Relaxed structures from a DFT study of the aqueous cleavage of the Si-N bond of SiH(NH2)2-NHSiH3 (a cluster model of hydrogen-rich nitride or polysilazane) by F⁻; 3 further explicit waters

They can include metastable forms and fragments. Learned potentials proposed many of the starting structures.

The reactants' complex (1 F, 15 H, 3 N, 3 O and 2 Si atoms, charge -1, singlet), relaxed in B3LYP-D4 in a continuum of water:
24
pbc="F F F"
N 0.928 1.652 -1.522
Si 0.739 1.544 0.2
N 2.251 0.889 0.746
N -0.562 0.509 0.614
Si -1.993 0.819 1.522
F -0.323 -2.186 -0.442
O 0.344 -0.939 -2.68
O -2.763 -2.662 0.279
O 2.183 -1.984 0.389
H 0.201 2.169 -2.019
H 1.837 1.963 -1.87
H 0.411 2.851 0.828
H 3.098 1.247 0.302
H 2.395 0.885 1.757
H -0.482 -0.455 0.247
H -1.949 2.219 2.01
H -3.227 0.643 0.709
H -2.117 -0.089 2.694
H 0.585 -0.054 -2.316
H 0.072 -1.45 -1.877
H -1.828 -2.472 -0.014
H -3.299 -1.973 -0.139
H 1.248 -2.12 0.093
H 2.253 -1.005 0.488

The products' complex (1 F, 15 H, 3 N, 3 O and 2 Si atoms, charge -1, singlet), relaxed in B3LYP-D4 in a continuum of water:
24
pbc="F F F"
N 2.333 0.473 1.584
Si 1.668 0.784 -0.458
N 1.519 -0.957 -0.524
N -1.353 -1.702 0.332
Si -2.552 -1.493 -0.896
F 1.337 0.929 -2.153
O -1.345 2.766 -1.367
O -1.115 0.691 1.944
O 0.48 1.709 0.114
H 3.203 -0.059 1.681
H 2.495 1.39 2.006
H 3.021 1.396 -0.612
H 1.989 -1.55 0.155
H -1.387 -2.568 0.872
H -0.377 -1.507 0.049
H -2.398 -0.129 -1.459
H -2.478 -2.456 -2.033
H -3.896 -1.633 -0.282
H -1.913 2.034 -1.645
H 1.624 0.009 2.159
H -0.485 1.112 1.277
H -1.318 -0.172 1.516
H 1.552 -1.389 -1.445
H -0.605 2.322 -0.814

An intermediate (1 F, 15 H, 3 N, 3 O and 2 Si atoms, charge -1, singlet), relaxed in B3LYP-D4 in a continuum of water:
24
pbc="F F F"
N 0.182 1.45 0.36
Si -0.443 -0.213 0.46
N 0.237 -1.442 -0.625
N -1.804 -0.588 1.508
Si -1.64 -1.116 3.131
F -1.598 0.206 -0.862
O 1.907 -0.331 -2.567
O 2.507 1.914 -1.042
O -0.571 0.828 -3.308
H 0.507 1.808 1.258
H -0.451 2.14 -0.048
H 0.574 -0.562 1.582
H 0.741 -2.19 -0.151
H -0.411 -1.857 -1.295
H -2.748 -0.487 1.14
H -3.003 -1.325 3.695
H -0.898 -2.401 3.272
H -0.94 -0.139 4.012
H 2.268 0.465 -2.115
H 1.363 -0.764 -1.845
H 1.664 1.72 -0.519
H 3.228 1.79 -0.407
H -1.001 0.638 -2.446
H 0.331 0.457 -3.187

An intermediate (1 F, 15 H, 3 N, 3 O and 2 Si atoms, charge -1, singlet), relaxed in B3LYP-D4 in a continuum of water:
24
pbc="F F F"
N 2.169 -1.177 -1.172
Si 0.857 -1.262 -0.045
N -0.648 -2.098 -0.351
N 0.051 0.422 -0.91
Si 1.129 1.835 -1.036
F 1.534 -2.621 0.774
O -2.583 -1.161 1.575
O -1.992 1.27 0.751
O -0.205 2.044 2.465
H 2.082 -0.757 -2.093
H 2.847 -1.935 -1.185
H 0.93 -0.438 1.188
H -0.331 0.192 -1.835
H -1.218 -1.823 -1.149
H -0.605 -3.115 -0.301
H 2.025 1.864 0.137
H 1.906 1.723 -2.289
H 0.313 3.072 -1.071
H -2.469 -0.2 1.3
H -1.926 -1.607 0.988
H -0.787 0.707 -0.318
H -2.614 1.931 0.415
H 0.466 1.352 2.368
H -0.929 1.78 1.796

A reactant or product on its own (9 H, 3 N and 2 Si atoms, singlet), relaxed in B3LYP-D4 in a continuum of water:
14
pbc="F F F"
N -0.659 -1.493 -0.637
Si -0.789 0.217 -0.692
N -2.111 0.606 0.335
N 0.803 0.772 -0.296
Si 1.946 0.053 0.782
H -1.496 -2.073 -0.642
H 0.117 -1.971 -1.088
H -1.13 0.868 -1.985
H -2.544 1.525 0.26
H -2.123 0.285 1.303
H 1.072 1.676 -0.686
H 3.01 1.05 1.065
H 1.311 -0.352 2.064
H 2.592 -1.163 0.217

A reactant or product on its own (1 F, 5 H, 2 N and 1 Si atoms, singlet), relaxed in B3LYP-D4 in a continuum of water:
9
pbc="F F F"
N -0.268 -1.414 0.182
Si 0.327 0.058 -0.424
N -0.312 1.334 0.482
F 1.952 -0.121 -0.317
H -1.261 -1.532 0.372
H 0.171 -2.299 -0.062
H 0.135 0.384 -1.852
H -0.397 1.304 1.497
H -0.347 2.285 0.122
